Relaxed structures from a DFT study of an interstitial O2 molecule in amorphous In-Ga-Zn oxide (In:Ga:Zn = 2:3:1)

They can include metastable forms and reference structures, such as a clean host or a free molecule. Learned potentials proposed many of the starting structures, and made any amorphous part.

A periodic cell (Ga36In24O104Zn12, net moment 2 μB), relaxed in r2SCAN:
176
Lattice="12.983 0 0 0 12.983 0 0 0 12.983" pbc="T T T"
O 10.273 5.622 0.025
O 2.872 11.545 0.029
O 0.001 4.413 0.085
Ga 8.839 4.427 0.109
In 2.024 9.593 0.221
Ga 4.822 11.925 0.213
O 6.616 12.326 0.418
Ga 9.862 9.005 0.582
O 5.33 10.017 0.634
In 7.595 1.09 0.778
Ga 6.137 6.328 0.8
Ga 4.994 3.402 0.9
O 0.25 12.692 0.901
Zn 1.742 3.474 0.995
Ga 11.813 5.441 1.027
O 12.534 7.163 1.142
Zn 7.239 10.623 1.054
O 11.682 2.272 1.392
O 8.761 3.075 1.38
O 4.276 0.263 1.467
O 11.169 9.831 1.633
In 2.218 12.857 1.559
O 5.832 4.831 1.814
O 0.674 9.967 1.945
O 9.333 0.229 1.953
In 2.064 6.833 2.002
O 6.277 7.662 1.999
O 9.157 8.043 1.982
Ga 4.868 8.845 2.047
O 3.044 8.9 1.958
Zn 12.171 11.474 2.023
Ga 10.11 1.928 2.136
O 1.699 1.803 2.213
O 1.532 4.848 2.372
Ga 12.288 8.521 2.417
O 4.283 2.867 2.502
Ga 12.857 1.621 2.617
O 6.821 1.666 2.713
O 11.526 5.14 2.81
Ga 5.083 1.123 2.905
O 7.804 10.662 2.929
O 3.691 6.563 3.263
Ga 9.102 12.011 3.33
O 12.22 0.048 3.353
In 7.784 3.416 3.402
O 0.788 7.781 3.427
Ga 9.395 9.123 3.45
O 2.495 11.753 3.385
O 8.415 5.388 3.531
Zn 7.207 6.916 3.536
Ga 1.712 10.027 3.482
Ga 0.15 4.587 3.558
In 4.615 4.726 3.606
O 5.224 9.319 3.803
O 5.414 12.226 3.834
O 9.699 2.449 3.86
O 0.153 2.851 4.033
O 11.103 8.18 3.961
O 10.198 10.705 4.009
In 10.213 6.241 4.062
Ga 6.356 10.714 4.103
Zn 2.228 2.329 4.176
O 3.995 1.193 4.484
Ga 3.742 12.312 4.631
O 8.345 8.109 4.665
O 0.306 10.706 4.716
O 6.21 3.775 4.827
O 8.503 12.921 4.812
O 5.786 6.368 4.915
In 4.151 7.817 4.93
O 2.468 9.134 4.932
O 3.386 3.794 5.113
O 0.524 5.537 5.117
Ga 1.064 7.398 5.209
Ga 9.699 1.281 5.278
Zn 11.577 9.859 5.275
In 12.969 12.777 5.306
O 1.494 1.174 5.665
O 10.857 5.21 5.741
O 6.945 10.617 5.846
In 5.129 2.275 6
O 11.102 0.427 6.089
O 2.592 6.81 6.146
Ga 6.282 5.155 6.33
In 7.112 8.372 6.327
O 0.037 8.505 6.301
O 3.444 11.646 6.308
Ga 7.516 12.301 6.311
O 8.92 2.483 6.433
Ga 2.791 4.991 6.375
O 6.471 0.801 6.626
Ga 12.664 4.743 6.582
In 1.599 10.216 6.558
Ga 10.059 3.88 6.735
O 5.046 8.519 6.742
O 10.644 10.586 6.904
O 11.772 3.212 7.122
Ga 1.786 2.098 7.228
O 1.506 3.975 7.25
O 7.327 6.43 7.2
O 0.427 11.777 7.192
O 4.399 5.413 7.334
O 3.629 1.659 7.435
O 6.253 3.505 7.432
Ga 10.582 12.335 7.547
O 8.736 12.675 7.666
O 10.411 7.849 7.809
Ga 12.23 7.823 7.833
Zn 4.589 10.202 7.784
Ga 3.766 12.83 7.784
O 12.822 6.088 7.87
In 7.805 1.676 8.1
O 8.026 9.084 8.073
O 2.753 9.33 8.082
O 9.405 4.68 8.171
Zn 9.058 6.525 8.172
Ga 9.815 9.558 8.156
In 4.011 7.431 8.327
O 5.289 11.936 8.336
O 0.859 1.449 8.662
In 11.8 2.098 8.9
Ga 0.662 12.555 8.86
O 11.625 12.952 8.929
In 5.097 4.288 9.011
O 2.583 12.175 9.002
O 12.711 9.069 9.096
O 9.604 2.074 9.335
O 5.272 9.131 9.37
Ga 7.115 9.437 9.594
In 0.571 5.44 9.671
O 2.286 7.073 9.659
O 6.662 1.107 9.813
O 9.992 10.302 9.791
Zn 8.863 4.151 9.864
O 4.939 6.239 9.921
In 1.65 9.041 9.878
Ga 6.046 12.362 9.974
O 12.44 3.723 10.084
O 6.885 4.249 10.192
O 7.408 11.156 10.188
O 4.305 2.926 10.315
O 9.025 6.296 10.265
O 0.683 11.751 10.58
O 2.206 4.747 10.665
In 6.928 6.32 10.836
O 12.207 6.524 10.856
In 11.722 9.848 10.862
Zn 2.878 11.533 10.852
Zn 6.17 2.534 11.015
O 3.111 0.725 11.145
O 7.106 8.392 11.116
Ga 9.762 1.765 11.165
O 3.134 9.495 11.314
O 4.898 11.641 11.276
O 11.629 1.625 11.433
Ga 2.851 3.221 11.377
Ga 10.432 6.638 11.391
In 9.081 11.506 11.407
In 3.336 6.299 11.475
O 9.272 3.46 11.619
In 5.176 9.174 11.599
Ga 12.729 3.127 11.802
O 0.518 9.208 11.77
O 8.784 0.531 12.018
O 3.939 1.022 11.999
O 10.626 8.353 12.023
O 11.08 11.462 12.02
In 12.584 12.835 11.978
O 1.415 2.332 12.151
Zn 0.174 7.348 12.296
O 5.007 7.09 12.509
O 7.492 5.641 12.765
O 6.214 2.477 12.902
O 2.068 7.192 12.911
O 8.642 10.181 12.918
O 3.519 4.056 12.952

A periodic cell (Ga36In24O104Zn12, net moment 2 μB), relaxed in HSE06:
176
Lattice="12.983 0 0 0 12.983 0 0 0 12.983" pbc="T T T"
O 3.555 4.055 0.026
O 10.25 5.596 0.012
O 2.879 11.552 0.028
Ga 8.814 4.417 0.097
O 12.97 4.379 0.12
In 2.023 9.608 0.228
Ga 4.824 11.909 0.228
O 6.616 12.312 0.398
Ga 9.867 9.022 0.596
O 5.327 10.006 0.643
In 7.59 1.066 0.754
Ga 6.117 6.316 0.809
Ga 5.032 3.382 0.924
O 0.281 12.684 0.866
Zn 1.776 3.492 1.019
Ga 11.787 5.424 1.019
Zn 7.234 10.607 1.05
O 12.452 7.155 1.143
O 11.675 2.24 1.422
O 8.781 3.078 1.378
O 4.285 0.267 1.462
O 11.179 9.838 1.642
In 2.233 12.867 1.551
O 5.889 4.807 1.828
O 0.681 9.967 1.933
O 9.321 0.217 1.97
In 2.102 6.85 2.021
O 6.316 7.659 1.981
O 9.15 8.065 1.977
Ga 4.868 8.795 2.046
O 3.048 8.946 1.969
Zn 12.21 11.475 2.01
O 1.712 1.804 2.203
Ga 10.106 1.9 2.153
O 1.539 4.882 2.397
Ga 12.276 8.516 2.411
O 4.309 2.873 2.528
Ga 12.878 1.62 2.624
O 6.825 1.657 2.66
O 11.502 5.093 2.795
Ga 5.099 1.108 2.908
O 7.771 10.675 2.929
O 3.804 6.604 3.145
O 12.26 0.037 3.337
In 7.803 3.415 3.331
Ga 9.074 11.989 3.333
O 0.792 7.802 3.397
O 2.473 11.79 3.388
Ga 0.137 4.572 3.538
Zn 7.22 6.933 3.532
Ga 9.383 9.097 3.464
Ga 1.736 10.036 3.458
In 4.646 4.737 3.611
O 8.422 5.394 3.602
O 5.251 9.269 3.801
O 5.391 12.209 3.836
O 9.679 2.429 3.871
O 0.192 2.849 4.027
O 11.086 8.135 3.962
O 10.165 10.68 4.016
In 10.251 6.18 4.089
Ga 6.33 10.698 4.1
Zn 2.276 2.332 4.162
O 4.043 1.203 4.502
Ga 3.726 12.33 4.636
O 8.276 8.168 4.664
O 0.295 10.682 4.695
O 6.31 3.726 4.77
O 8.485 12.909 4.812
O 5.734 6.295 4.903
In 4.13 7.807 4.918
O 2.516 9.197 4.909
O 3.456 3.821 5.14
O 0.332 5.561 5.089
Ga 0.967 7.35 5.16
Ga 9.687 1.256 5.28
Zn 11.569 9.853 5.263
In 0.007 12.744 5.276
O 1.518 1.128 5.613
O 10.786 5.179 5.804
O 2.545 6.746 5.887
O 6.891 10.643 5.856
O 11.106 0.376 6.04
In 5.151 2.308 6.016
Ga 6.503 5.125 6.166
In 7.091 8.415 6.338
O 0.046 8.484 6.3
O 3.466 11.646 6.311
Ga 7.489 12.316 6.302
Ga 2.761 4.994 6.39
O 8.932 2.402 6.502
In 1.607 10.187 6.525
Ga 12.631 4.716 6.601
O 6.521 0.858 6.691
O 5.03 8.488 6.746
Ga 10.03 3.827 6.784
O 10.667 10.544 6.917
O 1.432 3.921 7.111
O 7.422 6.445 7.063
Ga 1.785 2.07 7.166
O 11.736 3.196 7.17
O 0.453 11.75 7.165
O 6.053 3.729 7.327
O 3.624 1.649 7.407
Ga 10.63 12.299 7.513
O 3.988 5.537 7.642
O 8.767 12.584 7.647
Zn 4.582 10.218 7.744
O 10.428 7.834 7.821
Ga 12.244 7.809 7.834
Ga 3.77 12.834 7.779
O 12.842 6.071 7.891
Zn 9.089 6.497 8.135
O 8.018 9.073 8.086
O 2.73 9.324 8.088
In 7.936 1.505 8.192
O 9.298 4.633 8.171
Ga 9.811 9.535 8.163
O 5.298 11.955 8.338
In 3.989 7.501 8.426
O 0.876 1.425 8.61
Ga 0.691 12.537 8.829
In 11.849 2.078 8.924
O 11.656 12.938 8.891
In 5.048 4.413 9.014
O 2.601 12.165 8.991
O 12.694 9.048 9.111
O 9.663 2.028 9.375
O 5.264 9.182 9.371
Ga 7.106 9.461 9.601
In 0.572 5.479 9.72
O 2.245 7.135 9.743
O 6.684 1.1 9.843
O 9.97 10.27 9.798
Zn 8.833 4.149 9.886
In 1.62 9.093 9.894
O 4.968 6.336 10.017
Ga 6.035 12.358 9.985
O 12.506 3.71 10.088
O 6.86 4.292 10.15
O 7.415 11.174 10.19
O 4.307 3.02 10.315
O 9.03 6.296 10.262
O 0.716 11.762 10.56
O 2.181 4.833 10.777
In 6.955 6.341 10.841
Zn 2.887 11.525 10.847
O 12.194 6.519 10.897
In 11.689 9.811 10.861
O 3.21 0.785 11.048
Zn 6.161 2.592 10.985
O 7.077 8.409 11.117
Ga 9.814 1.76 11.207
O 3.13 9.484 11.327
O 4.893 11.65 11.284
O 11.679 1.617 11.443
Ga 2.886 3.305 11.412
Ga 10.419 6.635 11.406
In 9.084 11.502 11.41
In 3.312 6.4 11.512
O 9.236 3.434 11.618
In 5.166 9.177 11.617
Ga 12.793 3.118 11.806
O 0.501 9.242 11.777
O 8.83 0.52 12.037
O 3.932 1.052 11.963
O 10.606 8.348 12.034
O 11.089 11.457 11.972
In 12.603 12.8 11.959
O 1.477 2.357 12.145
Zn 0.145 7.392 12.329
O 4.941 7.144 12.609
O 7.462 5.63 12.752
O 6.232 2.477 12.882
O 8.66 10.199 12.926
O 2.032 7.244 12.961

A periodic cell (Ga36In24O104Zn12, charge -1, net moment 1 μB), relaxed in r2SCAN:
176
Lattice="12.983 0 0 0 12.983 0 0 0 12.983" pbc="T T T"
O 10.265 5.674 0.019
O 2.86 11.594 0.019
Ga 8.844 4.449 0.107
O 12.949 4.447 0.05
Ga 4.796 12.091 0.098
In 2.041 9.642 0.225
O 6.604 12.384 0.348
Ga 9.866 9.039 0.556
O 5.327 10.041 0.611
In 7.611 1.115 0.776
Ga 6.113 6.321 0.793
Ga 4.965 3.359 0.857
Zn 1.705 3.461 0.924
Ga 11.803 5.476 1.015
Zn 7.192 10.676 1.004
O 0.264 12.71 0.95
O 12.554 7.182 1.131
O 11.693 2.253 1.372
O 8.79 3.103 1.393
O 4.308 0.137 1.635
O 11.183 9.837 1.625
In 2.248 12.857 1.597
O 5.749 4.831 1.778
O 9.337 0.246 1.949
O 9.15 8.068 1.947
O 3.054 8.834 1.89
In 2.055 6.819 1.977
O 6.238 7.649 2.002
Ga 4.874 8.886 2.007
O 0.691 9.983 1.965
Zn 12.161 11.482 2.023
Ga 10.124 1.943 2.138
O 1.712 1.804 2.218
O 1.516 4.823 2.33
Ga 12.297 8.528 2.409
O 4.304 2.831 2.487
Ga 12.87 1.595 2.595
O 6.847 1.656 2.731
O 11.526 5.152 2.798
O 7.769 10.692 2.896
Ga 5.109 1.119 2.959
O 3.613 6.521 3.323
Ga 9.077 12.022 3.316
O 12.206 0.046 3.366
In 7.793 3.415 3.407
O 0.783 7.779 3.426
Ga 9.383 9.127 3.423
O 2.481 11.748 3.439
Ga 0.152 4.575 3.537
O 8.41 5.394 3.522
Zn 7.192 6.917 3.529
Ga 1.663 10.049 3.537
In 4.594 4.705 3.584
O 5.183 9.346 3.779
O 9.712 2.459 3.862
O 11.09 8.187 3.949
O 0.136 2.84 4.015
O 10.17 10.709 3.992
O 5.466 12.258 4
In 10.212 6.244 4.054
Ga 6.357 10.7 4.109
Zn 2.213 2.32 4.177
O 3.978 1.196 4.508
O 8.33 8.121 4.643
O 0.267 10.699 4.74
Ga 3.743 12.31 4.668
O 6.198 3.774 4.812
O 8.498 12.933 4.806
O 5.78 6.37 4.892
In 4.145 7.817 4.918
O 2.446 9.129 4.952
O 3.376 3.781 5.104
O 0.529 5.528 5.101
Ga 1.068 7.395 5.209
Ga 9.695 1.29 5.28
Zn 11.542 9.845 5.278
In 12.956 12.776 5.317
O 1.474 1.177 5.675
O 10.857 5.225 5.735
O 6.983 10.592 5.846
In 5.116 2.278 6.011
O 11.089 0.424 6.088
O 2.588 6.809 6.171
Ga 6.276 5.159 6.307
In 7.124 8.377 6.337
O 0.033 8.491 6.313
O 3.405 11.632 6.336
Ga 7.496 12.307 6.292
O 8.917 2.504 6.426
Ga 2.792 4.988 6.361
O 6.464 0.808 6.625
Ga 12.668 4.751 6.578
In 1.573 10.197 6.605
Ga 10.056 3.9 6.737
O 5.048 8.511 6.728
O 10.616 10.579 6.897
O 11.769 3.215 7.098
Ga 1.774 2.099 7.236
O 1.506 3.973 7.236
O 7.35 6.421 7.164
O 0.4 11.773 7.203
O 4.419 5.392 7.3
O 3.615 1.654 7.441
O 6.28 3.5 7.416
Ga 10.558 12.329 7.54
O 8.72 12.683 7.646
Zn 4.576 10.186 7.794
Ga 3.738 12.824 7.804
O 12.845 6.081 7.876
Ga 12.265 7.819 7.875
O 10.446 7.854 7.86
In 7.792 1.684 8.095
O 8.054 9.036 8.108
O 2.756 9.288 8.101
O 9.454 4.713 8.187
Zn 9.053 6.551 8.195
Ga 9.836 9.557 8.19
In 4.006 7.402 8.322
O 5.273 11.931 8.321
O 0.838 1.465 8.673
In 11.772 2.113 8.889
Ga 0.623 12.566 8.87
O 11.598 12.973 8.908
In 5.128 4.277 8.997
O 2.536 12.194 9.008
O 12.772 9.087 9.11
O 9.573 2.098 9.318
O 5.277 9.1 9.348
Ga 7.108 9.428 9.606
In 0.605 5.407 9.678
O 2.285 6.993 9.694
O 6.683 1.084 9.816
O 10.069 10.376 9.78
Zn 8.863 4.189 9.869
O 4.934 6.212 9.889
In 1.697 8.987 9.929
Ga 6.053 12.343 9.958
O 12.374 3.75 10.062
O 7.447 11.156 10.144
O 6.904 4.261 10.2
O 4.371 2.911 10.276
O 9.011 6.336 10.276
O 2.215 4.538 10.596
O 0.614 11.777 10.599
O 12.216 6.535 10.832
In 6.899 6.328 10.866
In 11.802 9.952 10.876
Zn 2.858 11.724 10.886
Zn 6.152 2.498 11.029
Ga 9.731 1.788 11.146
O 7.083 8.407 11.141
O 4.918 11.551 11.215
O 3.242 0.849 11.313
Ga 2.834 2.927 11.3
O 3.121 9.508 11.344
O 11.586 1.645 11.4
Ga 10.443 6.688 11.376
In 9.109 11.533 11.393
In 3.344 6.076 11.486
O 9.313 3.496 11.62
In 5.141 9.193 11.591
Ga 12.666 3.159 11.779
O 0.532 9.195 11.812
O 8.781 0.55 12.01
O 10.632 8.414 11.987
In 12.614 12.932 12.027
O 11.102 11.533 12.053
O 4.206 0.965 12.225
O 1.278 2.272 12.169
Zn 0.22 7.313 12.274
O 5.018 7.009 12.446
O 7.507 5.666 12.79
O 6.33 2.583 12.912
O 3.482 3.923 12.866
O 2.082 7.044 12.87
O 8.655 10.244 12.931

A periodic cell (Ga36In24O104Zn12, charge -1, net moment 1 μB), relaxed in HSE06:
176
Lattice="12.983 0 0 0 12.983 0 0 0 12.983" pbc="T T T"
O 10.253 5.651 0.02
O 2.868 11.599 0.026
Ga 8.831 4.437 0.106
O 12.928 4.416 0.07
Ga 4.794 12.094 0.102
In 2.04 9.665 0.224
O 6.597 12.39 0.344
Ga 9.876 9.063 0.566
O 5.338 10.034 0.601
In 7.608 1.106 0.767
Ga 6.109 6.314 0.797
Ga 4.987 3.36 0.858
Zn 1.728 3.472 0.927
O 0.284 12.676 0.912
Ga 11.792 5.462 1.013
Zn 7.195 10.68 0.994
O 12.506 7.175 1.121
O 11.678 2.233 1.418
O 8.788 3.105 1.4
O 4.299 0.138 1.636
O 11.211 9.833 1.627
In 2.245 12.871 1.589
O 5.771 4.822 1.787
O 3.071 8.806 1.828
O 9.131 8.102 1.934
O 9.318 0.245 1.97
In 2.081 6.824 1.973
O 6.237 7.633 2.005
Ga 4.88 8.872 1.99
O 0.713 9.971 1.977
Zn 12.191 11.481 2.025
O 1.705 1.804 2.215
Ga 10.104 1.935 2.16
O 1.52 4.841 2.327
Ga 12.293 8.507 2.409
O 4.304 2.841 2.479
Ga 12.875 1.616 2.627
O 6.838 1.665 2.706
O 11.53 5.135 2.795
Ga 5.105 1.126 2.948
O 7.733 10.709 2.895
O 3.642 6.524 3.294
Ga 9.047 12.006 3.321
O 12.259 0.042 3.368
In 7.781 3.423 3.387
O 0.771 7.747 3.405
Ga 9.364 9.1 3.435
O 2.465 11.784 3.445
Ga 0.165 4.587 3.532
O 8.422 5.396 3.535
Zn 7.186 6.909 3.545
In 4.604 4.706 3.584
Ga 1.643 10.098 3.555
O 5.163 9.339 3.764
O 9.677 2.453 3.88
O 11.065 8.151 3.944
O 0.163 2.86 4.024
O 10.14 10.686 3.984
O 5.451 12.258 4.006
In 10.235 6.195 4.065
Ga 6.328 10.695 4.107
Zn 2.236 2.331 4.173
O 4.006 1.216 4.515
O 8.273 8.155 4.647
O 0.247 10.703 4.747
Ga 3.736 12.335 4.669
O 6.213 3.766 4.791
O 8.497 12.923 4.814
O 5.752 6.352 4.894
In 4.125 7.818 4.903
O 2.432 9.148 4.933
O 3.395 3.807 5.105
O 0.469 5.541 5.101
Ga 1.038 7.386 5.188
Ga 9.682 1.282 5.291
Zn 11.521 9.848 5.269
In 12.97 12.779 5.321
O 1.484 1.172 5.66
O 10.835 5.207 5.761
O 6.951 10.605 5.846
In 5.148 2.287 6.014
O 11.09 0.404 6.063
O 2.569 6.806 6.095
Ga 6.27 5.179 6.301
In 7.103 8.395 6.346
O 0.032 8.483 6.314
O 3.408 11.64 6.329
Ga 7.488 12.306 6.289
Ga 2.801 5.004 6.363
O 8.941 2.469 6.481
Ga 12.669 4.745 6.591
In 1.57 10.183 6.6
O 6.5 0.831 6.652
O 5.031 8.508 6.715
Ga 10.055 3.885 6.772
O 10.627 10.567 6.906
O 11.768 3.218 7.125
O 7.349 6.442 7.145
Ga 1.79 2.103 7.213
O 1.506 3.97 7.197
O 0.42 11.765 7.195
O 4.368 5.454 7.346
O 3.625 1.652 7.414
O 6.222 3.57 7.384
Ga 10.583 12.32 7.526
O 8.738 12.645 7.638
Zn 4.561 10.198 7.778
Ga 3.744 12.831 7.792
O 12.848 6.071 7.898
O 10.447 7.85 7.867
Ga 12.264 7.809 7.873
In 7.856 1.603 8.136
O 8.045 9.047 8.104
O 2.741 9.29 8.1
O 9.434 4.706 8.205
Zn 9.046 6.545 8.194
Ga 9.829 9.549 8.186
In 4.02 7.428 8.348
O 5.276 11.942 8.319
O 0.849 1.462 8.638
In 11.798 2.106 8.894
Ga 0.648 12.569 8.856
O 11.62 12.976 8.885
In 5.124 4.317 8.996
O 2.553 12.201 8.994
O 12.772 9.055 9.13
O 9.607 2.074 9.342
O 5.27 9.119 9.338
Ga 7.099 9.438 9.601
In 0.594 5.415 9.707
O 2.296 7.015 9.701
O 6.698 1.075 9.825
O 10.06 10.349 9.781
Zn 8.848 4.191 9.887
O 4.947 6.236 9.907
In 1.698 8.992 9.934
Ga 6.048 12.338 9.96
O 12.409 3.726 10.072
O 7.447 11.16 10.144
O 6.892 4.281 10.194
O 4.372 2.936 10.253
O 9.001 6.339 10.289
O 2.225 4.576 10.599
O 0.653 11.806 10.589
In 6.897 6.338 10.88
O 12.206 6.521 10.858
In 11.775 9.888 10.875
Zn 2.852 11.748 10.884
Zn 6.15 2.519 11.013
O 7.053 8.415 11.126
Ga 9.763 1.781 11.169
O 4.916 11.553 11.216
O 3.265 0.856 11.305
Ga 2.86 2.973 11.3
O 3.116 9.502 11.349
O 11.614 1.628 11.43
Ga 10.431 6.675 11.395
In 9.113 11.525 11.383
In 3.346 6.109 11.485
O 9.297 3.476 11.626
In 5.132 9.205 11.591
Ga 12.7 3.138 11.787
O 0.535 9.204 11.812
O 8.813 0.535 12.02
O 10.617 8.401 11.997
O 11.108 11.495 12.011
In 12.604 12.883 12.011
O 4.205 0.963 12.203
O 1.33 2.307 12.17
Zn 0.218 7.324 12.291
O 5.015 7.01 12.456
O 7.495 5.654 12.787
O 6.337 2.574 12.904
O 3.517 3.938 12.864
O 2.066 7.008 12.873
O 8.671 10.263 12.93

A periodic cell (Ga36In24O104Zn12, charge -2), relaxed in r2SCAN:
176
Lattice="12.983 0 0 0 12.983 0 0 0 12.983" pbc="T T T"
O 2.897 11.622 0.014
Ga 8.945 4.403 0.133
O 0.121 4.167 0.191
O 3.62 4.289 0.192
In 2.114 9.653 0.218
Ga 4.827 12.069 0.154
Ga 9.923 8.984 0.549
O 6.614 12.272 0.512
O 5.321 9.954 0.561
In 7.584 1.058 0.818
Ga 6.287 6.281 0.89
O 0.304 12.719 0.866
Ga 5.05 3.441 0.955
Zn 1.96 3.617 1.039
Ga 11.943 5.349 0.988
Zn 7.21 10.52 1.015
O 12.633 7.09 1.156
O 11.654 2.186 1.341
O 4.287 0.404 1.404
O 8.791 3.054 1.391
O 11.232 9.814 1.592
In 2.257 12.901 1.566
O 6.064 4.772 1.925
O 0.727 9.992 1.901
O 9.323 0.201 1.96
In 2.154 6.878 2.009
O 6.403 7.697 1.993
O 9.226 8.029 1.954
O 3.091 8.956 1.971
Zn 12.231 11.475 1.956
O 1.736 1.884 2.087
Ga 4.914 8.79 2.06
Ga 10.117 1.889 2.153
Ga 12.354 8.519 2.374
Ga 12.909 1.614 2.515
O 1.591 4.932 2.468
O 4.331 2.934 2.567
O 6.834 1.669 2.747
O 11.528 5.018 2.737
Ga 5.082 1.149 2.912
O 7.786 10.638 2.906
O 3.858 6.636 3.173
O 12.293 0.04 3.298
Ga 9.082 11.963 3.313
In 7.794 3.475 3.36
O 0.891 7.909 3.418
Ga 9.446 9.09 3.433
O 2.491 11.753 3.377
Ga 0.165 4.574 3.549
O 8.513 5.427 3.482
Ga 1.748 9.979 3.476
Zn 7.295 6.944 3.575
In 4.715 4.78 3.66
O 5.255 9.284 3.811
O 5.369 12.22 3.822
O 9.715 2.44 3.861
O 11.165 8.156 3.926
O 0.206 2.822 3.959
In 10.341 6.19 4.041
O 10.222 10.685 3.978
Ga 6.336 10.72 4.079
Zn 2.223 2.363 4.25
O 3.974 1.2 4.462
O 8.392 8.168 4.687
O 0.313 10.643 4.692
Ga 3.701 12.331 4.656
O 8.49 12.887 4.791
O 6.33 3.823 4.875
O 5.867 6.414 4.894
O 0.105 5.733 4.984
In 4.177 7.786 4.991
O 2.547 9.155 4.967
Ga 9.697 1.242 5.246
O 3.589 3.8 5.198
Ga 1.021 7.354 5.187
Zn 11.592 9.828 5.287
In 0.001 12.713 5.263
O 1.528 1.058 5.623
O 10.713 5.223 5.824
O 6.923 10.632 5.829
O 11.09 0.345 6.033
In 5.121 2.318 5.985
O 2.557 6.662 5.991
In 7.144 8.442 6.344
O 0.06 8.47 6.339
O 3.435 11.633 6.335
Ga 7.484 12.315 6.295
O 8.889 2.41 6.401
Ga 6.335 5.219 6.37
O 1.288 3.828 6.453
Ga 12.589 4.721 6.515
Ga 2.862 4.904 6.526
O 6.415 0.789 6.612
In 1.621 10.147 6.581
Ga 9.957 3.845 6.756
O 5.074 8.539 6.79
O 10.606 10.523 6.905
Ga 1.715 2.113 7.181
O 11.653 3.228 7.171
O 7.416 6.512 7.176
O 0.392 11.669 7.171
O 4.632 5.625 7.268
O 3.593 1.638 7.371
O 6.242 3.489 7.46
Ga 10.527 12.293 7.508
O 8.693 12.662 7.654
Zn 4.585 10.179 7.824
Ga 3.734 12.84 7.79
O 12.908 6.006 7.877
O 10.474 7.803 7.92
Ga 12.307 7.754 7.895
In 7.755 1.725 8.065
O 9.107 4.585 8.123
O 8.027 9.146 8.133
O 2.778 9.271 8.132
Zn 9.113 6.469 8.165
Ga 9.843 9.512 8.219
O 2.938 4.401 8.432
O 5.242 11.916 8.387
O 0.671 1.335 8.481
In 4.123 7.384 8.46
O 1.979 3.364 8.844
Ga 0.575 12.484 8.815
In 11.722 2.065 8.915
O 11.528 12.88 8.919
In 5.054 4.224 9.024
O 12.8 9.003 9.148
O 2.529 12.314 9.055
O 9.559 2.054 9.343
O 5.275 9.074 9.446
In 0.695 5.35 9.695
Ga 7.108 9.427 9.675
O 6.708 1.15 9.784
O 2.374 6.958 9.79
O 10.02 10.286 9.841
Zn 8.864 4.085 9.891
In 1.747 8.946 9.963
Ga 6.031 12.444 9.983
O 12.343 3.734 10.091
O 4.961 6.139 10.059
O 6.866 4.174 10.228
O 9.12 6.221 10.273
O 4.293 2.846 10.443
O 7.285 11.132 10.361
O 0.581 11.646 10.519
Ga 2.509 2.871 10.67
In 7.002 6.206 10.856
O 12.326 6.472 10.891
In 11.84 9.951 10.866
Zn 2.906 11.722 10.863
Zn 6.126 2.466 11.074
O 7.133 8.285 11.132
Ga 9.715 1.715 11.173
O 1.942 4.581 11.152
O 3.238 9.639 11.311
O 4.742 12.35 11.289
O 11.562 1.608 11.407
Ga 10.544 6.621 11.369
In 9.116 11.492 11.426
O 1.285 1.886 11.637
O 9.242 3.407 11.642
In 3.406 5.926 11.707
In 5.148 8.866 11.678
Ga 12.769 3.062 11.751
O 0.594 9.201 11.812
In 12.69 12.921 11.925
O 8.717 0.496 12.021
O 10.712 8.348 11.996
O 11.129 11.537 12.037
Zn 0.291 7.337 12.303
O 5.063 6.943 12.631
O 7.618 5.637 12.802
O 2.184 7.216 12.923
O 8.681 10.156 12.926
O 6.212 2.448 12.953
O 10.416 5.543 12.957
